Relaxed surfaces of CrMn3Se6 (R-3)

Miller indices refer to the conventional cell with roughly a = 6.4 Å, c = 18.2 Å. A slab's termination, or an adsorbate's site, needn't be the most stable one. Unless it was free, the lattice is the bulk crystal's, which may come from another functional.

A (11-26) slab (5 Cr, 15 Mn and 30 Se atoms, net moment 75 μB), relaxed in r2SCAN:
50
Lattice="9.5159 0 0 -4.2726 10.1842 0 0 0 23.6984" pbc="T T F"
Se -0.99 5.635 7.145
Se 6.763 0.951 7.244
Se 5.469 4.257 7.207
Se 3.788 7.544 7.225
Mn 4.602 9.93 7.524
Se 0.382 2.009 7.554
Mn 7.742 3.254 7.601
Cr 6.227 6.607 7.632
Se -2.614 9.019 7.602
Mn 1.247 6.549 7.78
Se 3.93 1.608 9.388
Se 2.468 5.036 9.393
Se 1.058 8.486 9.408
Mn 1.429 0.597 9.496
Mn 4.804 4.002 9.58
Cr 6.284 0.644 9.72
Mn 3.421 7.448 9.782
Se 5.736 6.409 10.032
Se 7.134 3.011 10.081
Se 4.273 9.801 10.159
Se 1.089 2.438 11.477
Se -1.819 9.263 11.493
Se -0.386 5.803 11.608
Cr 1.941 4.807 11.849
Mn 6.699 4.807 11.849
Mn 0.446 8.196 11.838
Mn 3.436 1.418 11.861
Se 4.269 3.811 12.091
Se 5.702 0.35 12.206
Se 2.794 7.175 12.221
Se 4.853 9.996 13.539
Se 6.265 6.603 13.617
Se 7.663 3.204 13.667
Mn 0.462 2.165 13.916
Cr -2.401 8.969 13.978
Mn -0.921 5.612 14.119
Mn 2.454 9.016 14.202
Se 2.825 1.128 14.291
Se 1.415 4.578 14.305
Se -0.047 8.006 14.311
Mn 2.635 3.065 15.919
Se 6.497 0.594 16.096
Cr 7.171 3.007 16.066
Mn 5.657 6.36 16.097
Se 3.501 7.605 16.144
Mn 4.524 9.867 16.175
Se 0.095 2.07 16.473
Se -1.586 5.357 16.491
Se -2.88 8.663 16.454
Se 4.873 3.978 16.553

A (0001) slab (4 Cr, 12 Mn and 24 Se atoms, net moment 60 μB), relaxed in r2SCAN:
40
Lattice="6.3764 0 0 0 11.0442 0 0 0 26.337" pbc="T T F"
Mn 0.054 0.04 7.589
Se 4.224 0.069 8.64
Se 1.149 1.951 8.636
Se 4.22 3.737 8.743
Se 1.046 5.551 8.739
Se 4.239 7.323 8.74
Se 1.053 9.13 8.658
Mn 6.337 3.733 10.029
Mn 3.234 9.172 10.031
Cr 3.239 1.904 10.142
Mn 3.144 5.541 10.116
Cr 6.319 7.323 10.138
Mn 0.015 11.03 10.39
Se 2.066 3.705 11.505
Se 5.293 5.501 11.514
Se 2.099 7.371 11.529
Se 2.265 11.013 11.54
Se 5.316 1.957 11.563
Se 5.264 9.106 11.605
Mn 0.016 3.729 13.177
Mn 3.172 9.156 13.16
Se 4.301 3.779 14.732
Se 0.923 1.872 14.797
Se 1.089 5.514 14.808
Se 4.271 7.384 14.823
Se 1.122 9.18 14.832
Se 4.248 10.927 14.774
Mn 3.173 1.855 15.947
Cr 3.245 5.562 16.199
Mn 0.044 7.344 16.221
Cr 6.326 10.981 16.195
Mn 6.33 3.713 16.306
Mn 3.227 9.152 16.308
Se 5.326 5.562 17.597
Se 2.142 7.334 17.598
Se 5.345 9.147 17.594
Se 5.341 1.772 17.697
Se 2.136 3.755 17.679
Se 2.04 10.933 17.701
Mn 3.135 1.801 18.748

A (11-23) slab (8 Cr, 24 Mn and 48 Se atoms, net moment 120 μB), relaxed in r2SCAN:
80
Lattice="11.0442 0 0 -3.6814 13.6392 0 0 0 25.5533" pbc="T T F"
Se 7.371 8.411 7.624
Se 1.922 1.33 8.207
Se 5.395 1.313 8.157
Se 9.205 1.264 8.199
Se 0.104 8.233 8.204
Se 3.597 8.207 8.186
Se 9.154 4.543 8.479
Mn 3.655 3.015 8.638
Cr -0.037 2.783 8.749
Mn 7.377 2.766 8.688
Cr -1.857 9.783 8.698
Mn 5.516 9.766 8.664
Mn 1.883 9.903 8.683
Se 5.58 4.603 8.813
Se -0.008 11.53 8.847
Se 7.335 11.49 8.826
Se 1.784 4.649 8.854
Mn 7.427 6.374 8.947
Se 3.731 11.511 8.868
Mn 1.831 7.167 9.826
Mn 3.695 0.331 9.86
Mn 9.232 4.506 11.14
Se -1.842 9.494 11.131
Se 0.016 2.651 11.187
Se 7.379 2.697 11.238
Se 5.542 9.543 11.206
Se 3.699 2.639 11.261
Se 1.862 9.469 11.267
Mn 7.372 11.35 11.301
Mn 1.862 4.368 11.424
Cr 5.497 4.415 11.387
Mn 0.027 11.196 11.423
Cr 3.653 11.258 11.388
Se 7.342 6.228 11.479
Se 0.053 6.164 11.611
Se 3.661 6.165 11.589
Se -1.78 13.001 11.612
Se 1.833 13.011 11.602
Se 5.482 13.023 11.698
Mn 9.196 1.812 12.802
Mn 7.37 8.621 12.752
Se 5.469 4.27 13.942
Se 7.403 11.049 13.856
Se 3.621 11.071 13.942
Se 1.861 4.268 13.965
Se 0.007 11.061 13.952
Se 9.225 4.206 14.074
Mn 3.66 6.065 14.129
Mn 1.813 12.877 14.13
Cr 0.025 6.019 14.166
Cr -1.813 12.815 14.166
Se -0.02 0.89 14.348
Se 3.66 0.964 14.286
Se -1.857 7.736 14.315
Se 1.823 7.794 14.292
Mn 5.513 12.722 14.252
Se 7.364 0.939 14.423
Mn 7.334 5.927 14.413
Se 5.506 7.783 14.366
Mn 3.691 3.266 15.727
Mn 1.827 10.102 15.693
Mn 9.139 4.059 16.607
Se -0.058 5.831 16.741
Se 3.738 5.784 16.699
Se 1.849 12.542 16.706
Se -1.891 12.562 16.685
Se 5.55 12.583 16.727
Cr 5.559 7.65 16.804
Mn 3.639 0.53 16.87
Cr 7.379 0.65 16.855
Mn 0.006 0.668 16.889
Mn 1.867 7.419 16.916
Mn -1.855 7.668 16.866
Se 7.412 5.89 17.074
Se 5.418 2.2 17.35
Se 3.6 9.103 17.347
Se 1.926 2.226 17.368
Se 0.127 9.12 17.396
Se 7.361 9.17 17.354
Se 9.195 2.023 17.929

A (11-20) slab (4 Cr, 12 Mn and 24 Se atoms, net moment 60 μB), relaxed in r2SCAN:
40
Lattice="7.0637 0 0 1.3077 9.4257 0 0 0 26.0192" pbc="T T F"
Se 5.486 5.322 7.144
Se 7.245 2.387 7.188
Se 3.549 8.62 7.155
Cr 0.307 0.121 8.283
Mn 5.159 3.135 8.277
Mn 3.564 6.492 8.283
Mn 7.652 4.67 8.389
Se 1.246 7.132 9.085
Se 5.039 0.823 9.244
Se 3.024 4.116 9.158
Se 1.341 0.752 10.403
Se 6.418 3.992 10.534
Se 4.566 7.059 10.521
Mn 3.638 0.03 11.39
Mn 6.238 1.668 11.406
Cr 4.163 4.712 11.418
Mn 2.265 7.809 11.388
Se 3.913 2.392 12.413
Se 7.234 8.765 12.435
Se 2.005 5.531 12.475
Se 3.488 8.608 13.545
Se 7.337 2.321 13.606
Se 5.323 5.374 13.584
Cr 0.023 0.001 14.601
Mn 5.012 3.045 14.613
Mn 7.611 4.683 14.629
Mn 3.228 6.33 14.632
Se 4.831 0.721 15.485
Se 7.991 7.079 15.498
Se 2.845 3.961 15.616
Se 6.211 3.89 16.775
Se 1.162 0.596 16.861
Se 4.248 7.006 16.934
Mn 3.597 0.043 17.63
Mn 6.09 1.578 17.742
Cr 3.878 4.592 17.736
Mn 1.93 7.647 17.736
Se 4.005 2.326 18.831
Se 1.945 5.518 18.864
Se 7.071 8.816 18.876
